Relaxed point defects in Hf5Si4 (P41212)

Each is one defect in a periodic cell, named by the atoms that it adds and removes. Nearby atoms may have rearranged, and its site needn't be the most stable one. Unless it was free, the lattice is the bulk crystal's, which may come from another functional.

One interstitial He atom (HeHf40Si32), relaxed in r2SCAN with the lattice free:
73
Lattice="7.0315 -7.0313 0.0002 -0.0136 7.0181 -12.8838 14.0455 14.0458 -25.7476" pbc="T T T"
Hf 17.547 16.514 -37.022
Hf 14.049 20.034 -37.021
Hf 18.617 14.039 -35.005
Si 20.729 11.904 -34.602
Si 16.524 16.101 -34.499
Si 17.214 12.627 -33.047
Si 19.662 10.184 -31.396
Si 15.455 12.966 -31.402
Hf 14.049 15.101 -30.685
Hf 17.537 11.571 -30.565
Si 11.905 13.697 -29.822
Hf 14.033 11.443 -29.55
Hf 18.794 9.282 -28.992
He 14.614 13.456 -28.99
Hf 16.504 10.538 -27.418
Hf 12.974 14.026 -27.299
Si 17.892 8.414 -26.588
Si 15.11 12.62 -26.58
Hf 12.996 10.539 -26.207
Hf 15.277 8.236 -25.777
Hf 10.555 12.972 -25.344
Si 15.449 10.861 -24.936
Si 12.626 8.038 -24.834
Hf 7.024 12.998 -24.191
Hf 10.536 9.492 -24.138
Si 11.974 11.552 -23.484
Si 16.171 7.347 -23.381
Hf 14.037 9.458 -22.978
Hf 9.309 11.745 -22.565
Hf 11.608 7.011 -22.127
Si 13.704 4.872 -21.75
Si 9.508 9.077 -21.622
Hf 15.073 6.995 -20.962
Hf 11.562 10.528 -20.962
Si 13.015 8.441 -20.288
Si 10.194 5.601 -20.155
Hf 8.083 10.481 -19.784
Hf 12.826 5.775 -19.334
Hf 10.517 8.075 -18.915
Si 12.618 3.114 -18.559
Si 8.452 5.962 -18.41
Hf 7.021 8.029 -17.758
Hf 10.542 4.517 -17.709
Si 16.143 2.453 -17.057
Si 9.113 2.437 -17.033
Si 4.92 6.656 -16.929
Hf 7.041 4.564 -16.545
Hf 11.773 2.256 -16.118
Hf 9.465 6.989 -15.691
Si 14.405 2.078 -15.307
Si 11.592 4.917 -15.203
Hf 9.513 3.488 -14.527
Hf 6.001 7.009 -14.479
Si 8.068 5.577 -13.826
Si 10.916 1.411 -13.677
Hf 5.955 3.512 -13.322
Hf 8.255 1.204 -12.902
Hf 3.548 5.946 -12.452
Si 8.43 3.836 -12.081
Si 5.589 1.014 -11.948
Si 4.952 4.522 -10.614
Si 9.158 0.326 -10.486
Hf 7.019 2.422 -10.109
Hf 2.285 4.721 -9.671
Hf 4.538 3.494 -8.098
Hf 8.063 -0.025 -8.045
Si 5.992 1.404 -7.402
Hf 1.057 3.474 -6.892
Hf 5.793 -1.247 -6.459
Hf 3.491 1.034 -6.03
Hf 2.587 -0.004 -2.686
Si 7.365 -4.908 -2.414
Si 4.559 -2.1 -2.295

One interstitial Ni atom (Hf40NiSi32), relaxed in r2SCAN with the lattice free:
73
Lattice="7.0211 -7.0258 0.0094 7.0051 0.0012 -12.893 14.0673 14.1111 -25.7562" pbc="T T T"
Hf 21.06 13.065 -37.067
Hf 24.551 9.558 -37.015
Hf 25.624 7.095 -35.004
Si 20.72 11.95 -34.617
Si 23.464 9.192 -34.473
Ni 21.092 9.715 -33.849
Si 24.216 5.688 -33.048
Si 19.733 10.261 -31.415
Si 22.515 6.052 -31.277
Hf 21.1 8.14 -30.635
Hf 17.595 11.631 -30.61
Si 23.123 2.576 -29.921
Si 18.972 6.753 -29.792
Hf 21.079 4.642 -29.427
Hf 18.8 9.378 -28.993
Si 18.571 5.013 -28.029
Hf 20.047 7.1 -27.353
Hf 16.539 10.601 -27.434
Si 15.086 12.69 -26.722
Si 17.903 8.488 -26.583
Hf 20.007 3.575 -26.23
Hf 15.269 8.295 -25.809
Hf 17.555 6.003 -25.349
Si 15.512 10.987 -25.02
Si 19.562 1.007 -24.899
Hf 17.52 2.51 -24.167
Hf 14.025 6.023 -24.194
Si 18.953 4.594 -23.493
Si 16.148 7.408 -23.374
Hf 14.023 9.569 -23.333
Hf 16.301 4.775 -22.559
Hf 18.562 -0.013 -22.168
Si 13.666 4.92 -21.749
Si 16.478 2.096 -21.645
Hf 11.51 10.555 -20.961
Hf 15.006 7.072 -20.926
Si 17.235 -1.348 -20.123
Si 12.733 8.257 -20.122
Hf 15.115 3.533 -19.755
Hf 12.839 5.78 -19.3
Hf 10.437 8.131 -18.842
Si 12.642 3.192 -18.514
Si 15.505 -0.916 -18.321
Hf 14.025 1.086 -17.737
Hf 10.572 4.619 -17.645
Si 16.149 -4.52 -16.997
Si 11.919 -0.324 -16.947
Hf 14.064 -2.428 -16.556
Hf 11.768 2.316 -16.098
Hf 9.48 7.084 -15.661
Si 14.399 2.163 -15.296
Hf 13.012 0.023 -14.515
Hf 9.502 3.537 -14.507
Si 8.047 5.625 -13.826
Si 10.847 1.403 -13.722
Hf 12.956 -3.484 -13.327
Hf 8.222 1.24 -12.898
Hf 10.526 -1.064 -12.471
Si 8.392 3.872 -12.073
Si 12.582 -5.992 -11.966
Si 11.946 -2.494 -10.612
Si 9.099 0.354 -10.498
Hf 6.975 2.439 -10.093
Hf 9.286 -2.28 -9.665
Hf 4.507 3.517 -8.075
Hf 8.051 -0.013 -8.026
Si 5.978 1.431 -7.389
Hf 8.441 -3.351 -6.578
Hf 5.803 -1.226 -6.453
Hf 3.494 1.069 -6.003
Hf 2.448 -0.004 -2.804
Si 7.369 -4.891 -2.401
Si 4.539 -2.062 -2.305

One interstitial Zn atom (Hf40Si32Zn), relaxed in r2SCAN with the lattice free:
73
Lattice="6.9944 -6.9944 0 0.0242 -6.9702 -12.8926 14.1638 -13.8137 -25.8808" pbc="T T T"
Hf 16.454 -23.093 -35.515
Hf 18.709 -24.353 -33.937
Hf 15.177 -20.836 -33.86
Si 13.099 -19.445 -33.17
Si 17.171 -22.405 -32.951
Si 12.73 -17.694 -31.453
Si 15.509 -21.905 -31.296
Hf 14.117 -19.827 -30.674
Hf 17.609 -23.338 -30.56
Si 16.215 -18.32 -30.051
Si 19.03 -21.164 -29.863
Hf 14.171 -16.234 -29.535
Hf 16.565 -20.834 -28.602
Si 14.5 -18.698 -28.274
Si 11.657 -15.884 -28.086
Hf 16.675 -17.278 -27.576
Hf 20.158 -20.78 -27.462
Si 18.025 -19.393 -26.684
Hf 13.148 -17.253 -26.311
Hf 15.422 -19.584 -25.881
Hf 10.677 -14.888 -25.415
Si 15.742 -16.84 -25.185
Si 19.776 -19.762 -24.967
Hf 14.173 -14.846 -24.277
Hf 17.69 -18.378 -24.2
Si 12.066 -16.316 -23.571
Hf 14.472 -18.077 -23.356
Si 9.251 -13.514 -23.436
Hf 9.357 -16.172 -22.574
Zn 5.832 -12.647 -22.574
Hf 11.695 -13.861 -22.168
Si 13.773 -15.955 -21.804
Si 9.605 -11.815 -21.669
Hf 11.646 -17.443 -21.037
Hf 8.037 -13.882 -20.982
Si 10.22 -15.31 -20.191
Si 5.868 -12.641 -20.094
Hf 15.111 -17.442 -19.804
Hf 12.855 -15.141 -19.377
Hf 10.553 -12.855 -18.933
Si 5.656 -10.777 -18.519
Si 8.464 -14.961 -18.429
Hf 10.545 -16.399 -17.717
Hf 7.026 -12.933 -17.7
Si 9.128 -11.443 -17.069
Si 11.968 -14.245 -16.971
Hf 7.087 -9.356 -16.56
Hf 11.818 -11.604 -16.151
Hf 4.766 -11.662 -16.105
Hf 9.512 -13.926 -15.696
Si 7.407 -11.812 -15.285
Si 4.604 -8.972 -15.187
Hf 13.089 -13.865 -14.556
Hf 9.56 -10.389 -14.539
Si 8.123 -8.308 -13.827
Si 10.933 -12.494 -13.737
Hf 6.017 -10.397 -13.323
Hf 8.302 -12.699 -12.879
Hf 3.609 -7.961 -12.452
Si 12.797 -12.707 -12.162
Si 8.471 -10.064 -12.065
Hf 7.044 -7.881 -11.274
Hf 10.605 -11.49 -11.219
Si 4.977 -9.449 -10.587
Si 2.122 -6.622 -10.452
Hf 7.022 -11.539 -10.088
Hf 4.244 -7.321 -8.9
Si 6.675 -9.095 -8.82
Si 2.483 -4.916 -8.685
Hf 8.049 -10.521 -6.841
Hf 5.751 -8.272 -6.374
Hf 3.42 -5.998 -5.945
Si 1.078 -1.364 -0.96
